Relaxed crystal structures

VFeCoGe (F-43m), relaxed in r2SCAN:
{"group": "F-43m", "cell": {"a": 5.714}, "sites": [["V", "4a", 0, 0, 0], ["Fe", "4c", 0.25, 0.25, 0.25], ["Co", "4d", 0.75, 0.75, 0.75], ["Ge", "4b", 0.5, 0.5, 0.5]]}

VFeCoSi (F-43m), relaxed in r2SCAN:
{"group": "F-43m", "cell": {"a": 5.616}, "sites": [["V", "4a", 0, 0, 0], ["Fe", "4c", 0.25, 0.25, 0.25], ["Co", "4d", 0.75, 0.75, 0.75], ["Si", "4b", 0.5, 0.5, 0.5]]}

Fe2IrSi (F-43m), relaxed in r2SCAN:
{"group": "F-43m", "cell": {"a": 5.798}, "sites": [["Fe", "4a", 0, 0, 0], ["Fe", "4c", 0.25, 0.25, 0.25], ["Ir", "4b", 0.5, 0.5, 0.5], ["Si", "4d", 0.75, 0.75, 0.75]]}

MnFeCoGa (F-43m), relaxed in r2SCAN:
{"group": "F-43m", "cell": {"a": 5.79}, "sites": [["Mn", "4a", 0, 0, 0], ["Fe", "4c", 0.25, 0.25, 0.25], ["Co", "4d", 0.75, 0.75, 0.75], ["Ga", "4b", 0.5, 0.5, 0.5]]}
